Relaxed structures: I-42d CuInS2(110) on Fm-3m K2SiF6(110)

2 cells of CuInS2(110) on 2 of K2SiF6(110), with [1-10] along [001]; the film is strained by +1.7% and +0.7% in the plane and −0.9% along its normal. The learned potential PET-MAD placed the film on the substrate, for up to three pairs of terminations. DFT then relaxed up to 6 Å on each side of the interface, with the rest of the substrate held and the rest of the film rigid, and the same atoms of each slab alone.

The interface (24 Cu, 84 F, 24 In, 28 K, 48 S and 14 Si atoms), relaxed in r2SCAN+rVV10:
222
Lattice="0 7.9047 0 -11.179 0 0 0 0 56" pbc="T T F"
F -9.959 0.007 6.663
F -6.817 0.007 6.663
F -4.37 0.007 6.663
F -1.228 0.007 6.663
Si -5.592 0.004 7.801
Si -0.003 0.004 7.801
F -5.595 1.702 7.854
F -0.005 1.702 7.854
K -8.387 1.873 7.873
K -2.797 1.873 7.873
K -8.386 6.04 7.867
K -2.796 6.04 7.867
F -5.591 6.211 7.851
F -0.001 6.211 7.851
F -9.992 0.002 9.044
F -6.782 0.002 9.044
F -4.402 0.002 9.044
F -1.192 0.002 9.044
F -9.577 3.955 9.396
F -7.198 3.953 9.396
F -3.987 3.955 9.396
F -1.609 3.953 9.396
K -5.592 1.949 10.646
K -0.002 1.949 10.646
F -8.386 2.262 10.608
F -2.797 2.262 10.608
Si -8.386 3.955 10.61
Si -2.796 3.955 10.61
F -8.388 5.647 10.612
F -2.798 5.647 10.612
K -5.592 5.956 10.645
K -0.003 5.956 10.645
F -9.587 3.955 11.801
F -7.186 3.953 11.8
F -3.998 3.955 11.801
F -1.596 3.953 11.8
F -9.978 0 12.282
F -6.791 0 12.282
F -4.388 0 12.282
F -1.201 0 12.282
Si -5.59 0 13.483
Si 0 0 13.483
F -5.59 1.699 13.483
F 0 1.699 13.483
K -8.384 1.976 13.483
K -2.795 1.976 13.483
K -8.384 5.929 13.483
K -2.795 5.929 13.483
F -5.59 6.206 13.483
F 0 6.206 13.483
F -9.978 0 14.685
F -6.791 0 14.685
F -4.388 0 14.685
F -1.201 0 14.685
F -9.586 3.952 15.077
F -7.183 3.952 15.077
F -3.996 3.952 15.077
F -1.593 3.952 15.077
K -5.59 1.976 16.278
K 0 1.976 16.278
F -8.384 2.253 16.278
F -2.795 2.253 16.278
Si -8.384 3.952 16.278
Si -2.795 3.952 16.278
F -8.384 5.651 16.278
F -2.795 5.651 16.278
K -5.59 5.929 16.278
K 0 5.929 16.278
F -9.586 3.952 17.48
F -7.183 3.952 17.48
F -3.996 3.952 17.48
F -1.593 3.952 17.48
F -9.978 0 17.872
F -6.791 0 17.872
F -4.388 0 17.872
F -1.201 0 17.872
Si -5.59 0 19.073
Si 0 0 19.073
F -5.59 1.699 19.073
F 0 1.699 19.073
K -8.384 1.976 19.073
K -2.795 1.976 19.073
K -8.384 5.929 19.073
K -2.795 5.929 19.073
F -5.59 6.206 19.073
F 0 6.206 19.073
F -9.978 0 20.274
F -6.791 0 20.274
F -4.388 0 20.274
F -1.201 0 20.274
F -9.574 3.955 20.706
F -7.174 3.955 20.71
F -3.997 3.955 20.729
F -1.598 3.954 20.726
K -5.587 1.967 21.901
K -0.001 1.959 21.898
F -8.374 2.261 21.901
F -2.798 2.263 21.922
Si -8.377 3.954 21.903
Si -2.795 3.956 21.925
F -8.374 5.647 21.903
F -2.795 5.649 21.919
K -11.175 5.949 21.899
K -5.591 5.943 21.905
F -9.573 3.953 23.108
F -7.184 3.953 23.114
F -3.988 3.959 23.133
F -1.599 3.956 23.13
F -9.965 0.011 23.433
F -4.403 7.895 23.453
F -1.177 7.899 23.478
F -6.81 0.017 23.566
F -11.156 1.698 24.643
F -11.131 6.207 24.634
Si -11.133 -0.001 24.691
Si -5.547 0.01 24.71
F -5.565 1.695 24.68
K -8.412 1.949 24.671
K -2.756 1.898 24.696
K -8.404 5.968 24.686
K -2.764 6.007 24.692
F -5.606 6.231 24.701
F -9.895 0.012 25.812
F -4.338 7.901 25.849
F -1.154 7.887 25.857
F -6.759 0.042 25.958
S -2.743 1.861 27.905
S -8.265 2.176 27.928
S -8.367 5.751 27.9
S -2.659 6.006 27.965
In -7.25 7.849 28.187
Cu -1.61 0.037 28.441
Cu -7.19 4.037 28.589
In -1.702 3.857 28.653
Cu -4.011 2.033 29.786
Cu -9.562 5.993 29.82
S -11.008 7.809 29.804
S -5.501 0.236 29.95
In -9.704 2.022 29.929
S -5.398 3.883 29.873
In -4.178 6.061 29.922
S -10.958 4.156 30.114
S -2.676 2.116 31.725
S -8.247 6.102 31.74
In -1.294 0.031 31.829
Cu -6.874 0.061 31.814
Cu -1.336 4.006 31.828
In -6.917 3.994 31.857
S -2.699 5.875 31.943
S -8.265 1.9 31.967
S -11.065 3.891 33.658
S -5.476 7.843 33.658
Cu -9.696 2.028 33.77
In -4.109 2.024 33.767
In -9.699 5.976 33.767
Cu -4.106 5.981 33.77
S -11.062 0.163 33.877
S -5.472 4.115 33.877
S -8.267 2.14 35.585
S -2.677 6.092 35.585
In -6.904 0.05 35.695
Cu -1.312 0.052 35.692
Cu -6.901 4.004 35.692
In -1.315 4.002 35.695
S -2.681 1.915 35.803
S -8.27 5.868 35.803
S -5.476 3.891 37.509
S -11.065 7.843 37.509
In -9.699 2.024 37.618
Cu -4.106 2.028 37.621
Cu -9.696 5.981 37.621
In -4.109 5.976 37.618
S -5.472 0.163 37.728
S -11.062 4.115 37.728
S -2.677 2.14 39.436
S -8.267 6.092 39.436
In -1.315 0.05 39.546
Cu -6.901 0.052 39.543
In -6.904 4.002 39.546
Cu -1.312 4.004 39.543
S -8.27 1.915 39.654
S -2.681 5.868 39.654
S -11.065 3.891 41.36
S -5.476 7.843 41.36
Cu -9.696 2.028 41.472
In -4.109 2.024 41.469
In -9.699 5.976 41.469
Cu -4.106 5.981 41.472
S -11.062 0.163 41.579
S -5.472 4.115 41.579
S -8.267 2.14 43.287
S -2.677 6.092 43.287
In -6.904 0.05 43.397
Cu -1.312 0.052 43.395
Cu -6.901 4.004 43.395
In -1.315 4.002 43.397
S -2.681 1.915 43.505
S -8.27 5.868 43.505
S -5.485 3.902 45.204
S -11.074 7.854 45.204
In -9.681 2.009 45.329
Cu -4.115 2.045 45.344
Cu -9.705 5.997 45.344
In -4.091 5.962 45.329
S -5.454 0.152 45.426
S -11.043 4.104 45.426
S -2.625 2.226 47.113
S -8.215 6.178 47.113
In -1.354 0.116 47.239
In -6.943 4.068 47.239
S -8.192 1.901 47.326
S -2.602 5.853 47.326
Cu -6.679 0.076 47.401
Cu -1.09 4.028 47.401
In -4.54 1.904 48.62
Cu -10.048 2.053 48.582
In -10.129 5.856 48.62
Cu -4.458 6.005 48.582
S -11.071 0.136 49.224
S -5.482 4.088 49.224
S -11.121 3.827 49.353
S -5.531 7.78 49.353

The strained slab of I-42d CuInS2(110) alone (24 Cu, 24 In and 48 S atoms), relaxed in r2SCAN+rVV10:
96
Lattice="0 7.9047 0 -11.179 0 0 0 0 34.56" pbc="T T F"
S -2.755 1.818 6.524
S -8.345 5.77 6.524
S -8.286 2.109 6.622
S -2.697 6.062 6.622
In -1.764 3.867 7.21
In -7.354 7.82 7.211
Cu -1.664 0.055 7.259
Cu -7.254 4.007 7.259
Cu -3.94 2.052 8.452
S -5.418 3.873 8.537
Cu -9.529 6.004 8.451
S -11.008 7.825 8.537
In -9.748 2.08 8.617
In -4.158 6.033 8.617
S -5.441 0.24 8.735
S -11.03 4.192 8.735
S -2.677 2.13 10.431
S -8.267 6.082 10.431
In -1.322 0.03 10.541
Cu -6.913 0.062 10.519
In -6.911 3.982 10.541
Cu -1.324 4.014 10.519
S -8.296 1.911 10.656
S -2.707 5.864 10.656
S -11.081 3.885 12.357
S -5.491 7.838 12.357
Cu -9.711 2.022 12.469
In -4.125 2.018 12.466
In -9.715 5.971 12.466
Cu -4.122 5.975 12.469
S -11.078 0.157 12.576
S -5.488 4.109 12.576
S -8.282 2.134 14.284
S -2.693 6.087 14.284
In -6.92 0.044 14.394
Cu -1.328 0.046 14.392
Cu -6.917 3.998 14.392
In -1.33 3.996 14.394
S -2.696 1.91 14.502
S -8.286 5.862 14.502
S -5.491 3.885 16.209
S -11.081 7.838 16.209
In -9.715 2.018 16.318
Cu -4.122 2.022 16.32
Cu -9.711 5.975 16.32
In -4.125 5.971 16.318
S -5.488 0.157 16.427
S -11.078 4.109 16.427
S -2.693 2.134 18.135
S -8.282 6.087 18.135
Cu -6.917 0.046 18.243
In -1.33 0.044 18.245
In -6.92 3.996 18.245
Cu -1.328 3.998 18.243
S -8.286 1.91 18.353
S -2.696 5.862 18.353
S -11.081 3.885 20.059
S -5.491 7.838 20.059
Cu -9.711 2.022 20.171
In -4.125 2.018 20.169
In -9.715 5.971 20.169
Cu -4.122 5.975 20.171
S -11.078 0.157 20.279
S -5.488 4.109 20.279
S -8.282 2.134 21.986
S -2.693 6.087 21.986
In -6.92 0.044 22.096
Cu -1.328 0.046 22.094
Cu -6.917 3.998 22.094
In -1.33 3.996 22.096
S -2.696 1.91 22.204
S -8.286 5.862 22.204
S -5.5 3.896 23.903
S -11.09 7.848 23.903
In -9.696 2.003 24.028
Cu -4.131 2.039 24.043
Cu -9.72 5.992 24.043
In -4.107 5.956 24.028
S -5.47 0.146 24.125
S -11.059 4.098 24.125
S -2.641 2.22 25.812
S -8.23 6.172 25.812
In -1.369 0.11 25.938
In -6.959 4.062 25.938
S -8.208 1.895 26.025
S -2.618 5.847 26.025
Cu -6.695 0.07 26.101
Cu -1.105 4.022 26.101
In -4.556 1.898 27.319
Cu -10.064 2.047 27.281
In -10.145 5.85 27.319
Cu -4.474 5.999 27.281
S -11.087 0.13 27.923
S -5.498 4.082 27.923
S -11.136 3.821 28.052
S -5.547 7.774 28.052
